Relaxed structures from a DFT study of the aqueous equilibrium [Ce(C5H7O2)(H2O)6]²⁺ ⇌ [Ce(C5H7O2)(OH)(H2O)5]⁺ + H⁺; ligand, in any protonation state: acetylacetonate

They can include metastable forms and fragments. Learned potentials proposed many of the starting structures.

A dissolved species (5 C, 1 Ce, 14 H and 6 O atoms, charge +1, doublet), relaxed in B3LYP-D4 in a continuum of water:
26
pbc="F F F"
Ce 1.674 -0.122 -0.555
C -2.302 1.989 1.122
C -1.464 0.847 0.603
O -0.239 1.103 0.356
C -2.065 -0.419 0.424
C -1.413 -1.575 -0.043
C -2.185 -2.866 -0.153
O -0.181 -1.621 -0.389
H -1.848 2.379 2.048
H -3.341 1.698 1.32
H -2.287 2.81 0.386
H -3.12 -0.51 0.679
H -1.703 -3.629 0.48
H -2.135 -3.231 -1.192
H -3.235 -2.757 0.146
O 3.26 -1.195 -1.669
O 2.88 2.117 -0.046
O 2.367 -0.831 1.828
O 0.663 0.967 -2.661
H 3.874 -1.71 -2.205
H 2.452 2.708 0.594
H 3.815 2.092 0.213
H 3.303 -0.765 2.076
H 1.877 -0.425 2.561
H 1.251 1.199 -3.398
H 0.101 1.747 -2.522

A dissolved species (5 C, 1 Ce, 16 H and 7 O atoms, charge +1, doublet), relaxed in B3LYP-D4 in a continuum of water:
29
pbc="F F F"
Ce 1.395 0.544 -0.252
C -1.877 -2.626 -1.623
C -1.39 -1.325 -1.033
O -0.169 -1.024 -1.249
C -2.291 -0.524 -0.3
C -2.005 0.753 0.227
C -3.102 1.528 0.915
O -0.864 1.323 0.158
H -1.256 -3.453 -1.241
H -1.741 -2.599 -2.717
H -2.931 -2.826 -1.394
H -3.309 -0.895 -0.183
H -3.245 2.49 0.397
H -2.788 1.761 1.946
H -4.055 0.983 0.939
O 0.677 -1.067 1.729
O 1.585 3.004 0.665
O 3.347 0.696 1.513
O 3.043 -1.469 -0.654
O 2.015 1.254 -2.248
H 2.405 3.481 0.458
H 0.87 -0.76 2.629
H 2.243 1.459 -3.161
H 3.078 -1.761 -1.578
H 3.142 1.122 2.36
H 0.87 3.591 0.373
H 3.79 -0.135 1.745
H -0.276 -1.255 1.724
H 2.839 -2.27 -0.146

A dissolved species (5 C, 1 Ce, 14 H and 6 O atoms, charge +1, doublet), relaxed in B3LYP-D4 in a continuum of water:
26
pbc="F F F"
Ce 0.765 1.316 -0.955
C -2.307 -2.258 -0.527
C -1.52 -1.062 -0.055
O -0.937 -0.373 -0.959
C -1.48 -0.764 1.323
C -0.866 0.368 1.898
C -0.989 0.598 3.383
O -0.205 1.241 1.239
H -1.64 -2.932 -1.09
H -2.774 -2.812 0.298
H -3.09 -1.921 -1.227
H -2.021 -1.431 1.993
H -1.567 -0.188 3.886
H -1.472 1.574 3.559
H 0.019 0.652 3.826
O 1.343 -0.101 -3.053
O -0.347 3.019 -1.8
O 2.051 -0.639 0.325
O 3.27 1.98 -1.219
H 3.93 1.3 -1.008
H 0.925 -0.976 -3.094
H 2.551 -1.254 -0.235
H -0.922 3.748 -2.058
H 3.57 2.376 -2.053
H 1.425 -1.199 0.813
H 2.288 -0.26 -3.21

A dissolved species (5 C, 1 Ce, 12 H and 5 O atoms, charge +1, doublet), relaxed in B3LYP-D4 in a continuum of water:
23
pbc="F F F"
Ce -1.462 0.925 -0.874
C 3.129 1.073 0.273
C 1.758 0.451 0.21
O 0.872 1.101 -0.448
C 1.524 -0.779 0.852
C 0.297 -1.473 0.859
C 0.199 -2.789 1.588
O -0.767 -1.065 0.28
H 3.516 1.198 -0.752
H 3.05 2.081 0.712
H 3.838 0.474 0.859
H 2.36 -1.235 1.381
H -0.58 -2.713 2.364
H 1.147 -3.087 2.053
H -0.125 -3.571 0.882
O -1.115 1.399 -3.007
O -3.102 -0.88 -1.751
O -1.95 3.146 0.336
H -0.538 0.947 -3.639
H -3.596 -1.405 -1.102
H -3.754 -0.618 -2.422
H -2.703 3.683 0.043
H -1.999 3.138 1.305

A dissolved species with 12 outer waters (5 C, 1 Ce, 42 H and 20 O atoms, charge +1, doublet), relaxed in B3LYP-D4 in a continuum of water:
68
pbc="F F F"
Ce -0.639 0.005 0.051
C -4.231 3.081 0.851
C -3.399 2.149 0.006
O -2.696 1.293 0.63
C -3.448 2.27 -1.402
C -2.784 1.438 -2.32
C -3.029 1.628 -3.795
O -1.976 0.497 -1.993
H -4.895 2.488 1.501
H -4.832 3.778 0.254
H -3.561 3.655 1.513
H -4.102 3.039 -1.812
H -2.065 1.781 -4.308
H -3.694 2.475 -4.007
H -3.472 0.708 -4.211
O 1.219 0.532 -1.833
O 1.244 -0.902 1.193
O -0.088 2.516 -0.025
O -0.021 -2.19 -1.355
O -0.878 0.756 2.572
O -2.195 -1.811 1.001
H 1.8 -0.274 -1.893
H -2.099 -1.825 1.985
H -0.124 1.28 2.941
H 0.957 -2.169 -1.446
H -0.327 3.08 0.75
H 1.77 -1.442 0.586
H -1.613 1.379 2.436
H -1.94 -2.72 0.702
H -0.376 -2.027 -2.265
H 0.849 2.725 -0.224
H 0.801 0.628 -2.703
O 0.889 -2.582 3.147
H 1.063 -1.901 2.409
H 1.606 -2.478 3.79
O -1.644 -1.639 3.722
H -0.763 -2.075 3.651
H -1.432 -0.706 3.498
O 4.579 -0.806 0.173
H 5.336 -0.352 -0.227
H 4.131 -0.122 0.721
O 2.96 1.038 1.623
H 2.269 0.316 1.459
H 2.895 1.635 0.847
O 2.715 -1.685 -1.673
H 3.43 -1.411 -1.048
H 3.157 -2.034 -2.482
O 2.594 2.56 -0.702
H 2.255 1.858 -1.309
H 3.12 3.17 -1.24
O 3.913 -2.665 -3.955
H 3.602 -3.555 -4.184
H 3.708 -2.128 -4.737
O 0.427 -5.022 2.038
H 0.671 -4.159 2.46
H 1.261 -5.385 1.702
O -0.504 4.064 2.2
H -1.372 3.902 2.601
H 0.126 3.527 2.731
O -1.282 -4.199 0.019
H -0.736 -3.615 -0.556
H -0.658 -4.533 0.708
O 1.259 2.25 3.369
H 1.592 2.22 4.278
H 1.974 1.864 2.794
O -1.198 -1.439 -3.685
H -0.587 -1.089 -4.35
H -1.51 -0.646 -3.172

A dissolved species with 12 outer waters (5 C, 1 Ce, 42 H and 20 O atoms, charge +1, doublet), relaxed in B3LYP-D4 in a continuum of water:
68
pbc="F F F"
Ce -0.271 0.368 -0.491
C -4.214 2.963 0.415
C -3.3 2.135 -0.451
O -2.082 2.041 -0.068
C -3.813 1.535 -1.617
C -3.058 0.835 -2.579
C -3.734 0.368 -3.844
O -1.812 0.574 -2.468
H -4.225 2.541 1.433
H -5.239 3.009 0.027
H -3.809 3.986 0.495
H -4.869 1.691 -1.833
H -3.239 0.835 -4.712
H -4.804 0.609 -3.866
H -3.6 -0.722 -3.945
O 1.35 0.438 -2.593
O 1.507 -0.895 0.431
O 1.137 2.528 -0.365
O -0.502 -1.976 -1.659
O -0.184 1.184 2.047
O -2.038 -1.061 0.744
H 2.144 -0.088 -2.331
H -1.913 -1.005 1.717
H 0.681 1.559 2.377
H 0.041 -2.647 -1.203
H 0.607 3.234 0.076
H 2.032 -0.63 1.21
H -0.829 1.904 2.121
H -2.033 -2.032 0.567
H -0.252 -1.978 -2.599
H 1.382 2.882 -1.25
H 0.905 -0.055 -3.321
O 0.481 -3.186 3.24
H -0.104 -2.398 3.316
H 0.585 -3.327 2.273
O -0.713 4.257 0.739
H -0.698 4.334 1.705
H -1.331 3.51 0.549
O 3.451 -0.245 2.506
H 4.181 -0.405 1.863
H 3.36 -1.05 3.07
O 3.344 -1.014 -1.393
H 3.397 -1.921 -1.732
H 2.626 -1.03 -0.667
O 0.857 -3.37 0.439
H 1.183 -2.395 0.468
H 1.624 -3.922 0.23
O 1.865 3.081 -2.98
H 1.696 2.108 -3.022
H 1.157 3.485 -3.505
O 2.945 -2.41 4.107
H 2.054 -2.725 3.799
H 3.533 -3.173 4
O 5.319 -0.528 0.481
H 5.913 -1.292 0.536
H 4.695 -0.738 -0.256
O -1.867 -3.822 0.569
H -0.886 -3.804 0.493
H -2.175 -4.196 -0.27
O -0.381 -0.84 -4.25
H -1.042 -0.291 -3.751
H -0.538 -0.68 -5.192
O 2.18 2.08 2.899
H 2.713 1.247 2.811
H 2.193 2.295 3.844
O -1.171 -0.946 3.38
H -1.668 -0.709 4.177
H -0.746 -0.111 3.059

A dissolved species with 12 outer waters (5 C, 1 Ce, 40 H and 19 O atoms, charge +1, doublet), relaxed in B3LYP-D4 in a continuum of water:
65
pbc="F F F"
Ce 1.283 -0.657 0.508
C 1.242 -4.411 -2.459
C 1.022 -3.71 -1.143
O 0.915 -2.436 -1.186
C 0.917 -4.474 0.037
C 0.565 -3.969 1.302
C 0.323 -4.926 2.44
O 0.406 -2.724 1.563
H 0.393 -4.194 -3.128
H 1.346 -5.497 -2.348
H 2.145 -4.001 -2.941
H 1.027 -5.554 -0.056
H 1.001 -4.677 3.273
H 0.47 -5.974 2.149
H -0.707 -4.791 2.811
O -1.205 -0.002 0.812
O 3.456 -1.042 0.545
O 1.329 1.963 0.973
O 1.21 -0.324 3.107
O 0.846 0.653 -1.702
H -1.578 -0.596 1.505
H -1.424 0.917 1.103
H 4.409 -1.178 0.577
H 1.031 2.13 1.895
H 0.606 2.318 0.421
H 0.718 0.497 3.344
H 0.697 -1.056 3.483
H 0.309 0.095 -2.322
H 0.314 1.463 -1.53
O -2.753 -0.621 -1.35
H -3.163 0.191 -1.687
H -2.157 -0.322 -0.617
O 1.157 4.885 -1.818
H 1.483 4.6 -2.712
H 0.928 5.824 -1.897
O -4.507 1.556 1.445
H -5.119 1.879 0.766
H -4.456 0.578 1.3
O -0.562 2.969 -0.97
H -0.03 3.739 -1.303
H -1.342 2.918 -1.543
O -2.003 -1.936 2.581
H -1.966 -1.703 3.521
H -1.121 -2.328 2.366
O -1.965 2.529 1.532
H -2.921 2.291 1.427
H -1.651 2.916 0.692
O -0.611 -1.181 -3.089
H -0.071 -1.78 -2.523
H -1.435 -1.045 -2.568
O 2.215 3.821 -4.08
H 1.568 3.433 -4.688
H 2.61 3.051 -3.593
O -4.319 -1.188 1
H -3.906 -1.135 0.113
H -3.601 -1.526 1.573
O 3.248 1.853 -2.478
H 2.438 1.336 -2.268
H 3.348 2.445 -1.696
O 3.19 3.626 -0.303
H 2.633 3.054 0.27
H 2.537 4.205 -0.751
O -0.008 2.113 3.384
H 0.061 2.788 4.075
H -0.817 2.321 2.858

A dissolved species with 12 outer waters (5 C, 1 Ce, 40 H and 19 O atoms, charge +1, doublet), relaxed in B3LYP-D4 in a continuum of water:
65
pbc="F F F"
Ce -0.13 -0.127 -0.576
C 0.217 -4.227 -3.082
C 0.028 -3.399 -1.837
O 0.211 -2.133 -1.961
C -0.313 -4.034 -0.634
C -0.457 -3.389 0.615
C -0.751 -4.215 1.842
O -0.344 -2.134 0.788
H -0.436 -3.839 -3.882
H 0.002 -5.29 -2.917
H 1.256 -4.119 -3.435
H -0.439 -5.116 -0.657
H 0.057 -4.066 2.577
H -0.848 -5.286 1.62
H -1.681 -3.851 2.307
O -2.706 -0.308 -0.697
O 2.123 0.469 -0.592
O -0.906 2.402 -0.495
O -0.26 0.482 1.943
O -0.345 0.749 -3.017
H -3.093 -0.937 -0.037
H -3.118 0.561 -0.49
H 2.711 0.042 -1.248
H -1.889 2.461 -0.446
H -0.617 2.896 -1.296
H -0.222 1.461 2.089
H 0.487 0.093 2.471
H 0.277 0.247 -3.588
H -0.079 1.694 -3.076
O -3.566 2.232 0.032
H -3.47 2.419 1.004
H -4.285 2.794 -0.293
O 2.528 3.034 -1.162
H 2.424 3.501 -0.319
H 2.369 2.065 -0.937
O 2.456 3.455 2.375
H 2.853 2.598 2.075
H 2.933 4.145 1.892
O 3.773 -0.652 -2.694
H 3.007 -0.854 -3.281
H 4.148 -1.516 -2.47
O -0.253 3.21 2.031
H -0.395 3.111 1.061
H 0.713 3.386 2.146
O 1.866 -0.539 3.273
H 1.935 -0.215 4.184
H 2.53 -0.013 2.758
O 3.368 0.989 1.623
H 2.93 0.754 0.733
H 4.321 0.859 1.503
O 0.37 3.383 -2.701
H 1.23 3.378 -2.197
H 0.335 4.207 -3.208
O 1.43 -1.07 -4.082
H 1.335 -1.573 -4.905
H 0.967 -1.599 -3.376
O -3.007 2.601 2.662
H -2.953 1.657 2.933
H -2.073 2.887 2.6
O -2.622 -0.152 3.094
H -2.477 -0.458 4.002
H -1.716 -0.005 2.713
O -3.7 -1.909 1.284
H -4.666 -1.868 1.341
H -3.374 -1.33 2.016

A dissolved species with 12 outer waters (5 C, 1 Ce, 44 H and 21 O atoms, charge +1, doublet), relaxed in B3LYP-D4 in a continuum of water:
71
pbc="F F F"
Ce 0.116 -0.318 0.311
C -0.519 -4.37 2.696
C 0.023 -3.524 1.571
O -0.13 -2.263 1.691
C 0.661 -4.153 0.483
C 1.264 -3.496 -0.61
C 2.003 -4.313 -1.64
O 1.247 -2.233 -0.793
H -0.053 -4.054 3.643
H -1.602 -4.188 2.793
H -0.343 -5.443 2.543
H 0.739 -5.239 0.512
H 1.611 -4.078 -2.642
H 3.066 -4.02 -1.633
H 1.927 -5.392 -1.458
O -2.754 0.779 -1.583
O -2.045 0.51 1.058
O 0.165 2.361 -0.031
O 2.618 0.251 0.057
O -0.122 0.176 -2.254
O -1.863 -1.811 -0.903
O 1.072 0.453 2.559
H -3.603 1.215 -1.742
H -2.587 0.837 -0.606
H -2.661 -0.239 1.14
H -0.752 2.637 -0.183
H 0.407 2.745 0.852
H 2.999 1.145 0.233
H 2.968 -0.048 -0.811
H 0.551 0.716 -2.746
H -0.988 0.629 -2.31
H -2.375 -1.069 -1.286
H -1.475 -2.257 -1.686
H 1.045 1.433 2.646
H 0.68 0.086 3.388
O -0.177 -0.573 4.771
H -0.994 -0.081 4.499
H 0.098 -0.167 5.606
O -2.2 0.872 3.712
H -2.116 0.738 2.718
H -3.119 0.651 3.925
O 3.641 2.774 0.479
H 3.219 3.148 1.268
H 3.157 3.176 -0.279
O -0.608 -2.317 -3.368
H -0.366 -1.398 -3.105
H -1.256 -2.21 -4.081
O -1.698 3.588 3.389
H -2.189 3.588 2.533
H -1.868 2.673 3.71
O 3.072 -0.911 -2.43
H 2.349 -1.449 -2.033
H 2.637 -0.173 -2.907
O -3.476 -2.172 1.317
H -4.393 -2.242 1.012
H -2.936 -2.246 0.5
O 1.385 2.221 -6.095
H 0.514 1.92 -6.402
H 2.01 1.85 -6.738
O 1.891 1.414 -3.501
H 1.724 1.711 -4.426
H 2.021 2.226 -2.957
O 2.037 3.464 -1.665
H 1.262 3.148 -1.135
H 1.834 4.376 -1.92
O -3.112 2.986 1.09
H -2.743 2.057 1.054
H -2.971 3.353 0.205
O 0.782 3.193 2.46
H 1.396 3.913 2.664
H -0.098 3.432 2.868

A dissolved species with 12 outer waters (5 C, 1 Ce, 44 H and 21 O atoms, charge +1, doublet), relaxed in B3LYP-D4 in a continuum of water:
71
pbc="F F F"
Ce -0.485 -0.384 -0.382
C 1.123 -3.943 2.357
C 0.694 -3.315 1.057
O 0.057 -2.201 1.141
C 0.988 -3.969 -0.149
C 0.6 -3.531 -1.436
C 0.906 -4.397 -2.631
O -0.009 -2.439 -1.665
H 1.716 -3.216 2.935
H 0.232 -4.183 2.96
H 1.71 -4.858 2.206
H 1.522 -4.916 -0.084
H -0.041 -4.684 -3.118
H 1.482 -3.81 -3.364
H 1.466 -5.304 -2.367
O -3.452 1.515 -1.028
O -2.252 0.358 1.138
O -0.755 2.202 -0.961
O 2.068 -0.22 -0.502
O -0.148 0.003 -2.973
O -2.7 -1.014 -1.608
O 0.291 1.023 1.796
H -4.304 1.999 -0.909
H -3.175 1.175 -0.136
H -2.79 -0.368 1.486
H -1.705 2.196 -1.211
H -0.711 2.783 -0.16
H 2.223 0.665 -0.911
H 2.599 -0.881 -1.024
H 0.022 -0.924 -3.208
H 0.631 0.503 -3.313
H -3.175 -0.147 -1.613
H -2.566 -1.252 -2.538
H -0.643 0.868 2.049
H 0.832 0.644 2.521
O -5.141 3.934 1.772
H -5.789 3.746 2.468
H -4.33 3.423 2.027
O -2.843 2.603 2.381
H -2.657 1.71 1.94
H -2.75 2.447 3.333
O 2.103 2.406 -1.353
H 1.131 2.473 -1.285
H 2.464 2.697 -0.477
O 3.494 0.3 1.825
H 2.985 0.01 1.033
H 2.927 0.056 2.584
O 3.537 -2.015 -1.857
H 4.482 -1.85 -1.726
H 3.366 -1.8 -2.81
O -5.775 2.956 -0.693
H -6.565 2.4 -0.625
H -5.629 3.312 0.221
O 3.125 2.954 1.126
H 2.428 3.327 1.687
H 3.262 2.034 1.467
O 2.938 -1.282 -4.409
H 2.132 -1.741 -4.692
H 2.659 -0.35 -4.256
O -0.747 -1.531 3.663
H -1.41 -0.829 3.569
H -0.513 -1.776 2.731
O 1.638 -0.223 3.922
H 0.795 -0.741 3.989
H 1.672 0.333 4.715
O 2.129 1.303 -3.845
H 2.32 1.781 -3.005
H 2.054 1.982 -4.532
O -0.464 3.65 1.361
H -1.344 3.454 1.759
H 0.061 2.868 1.638
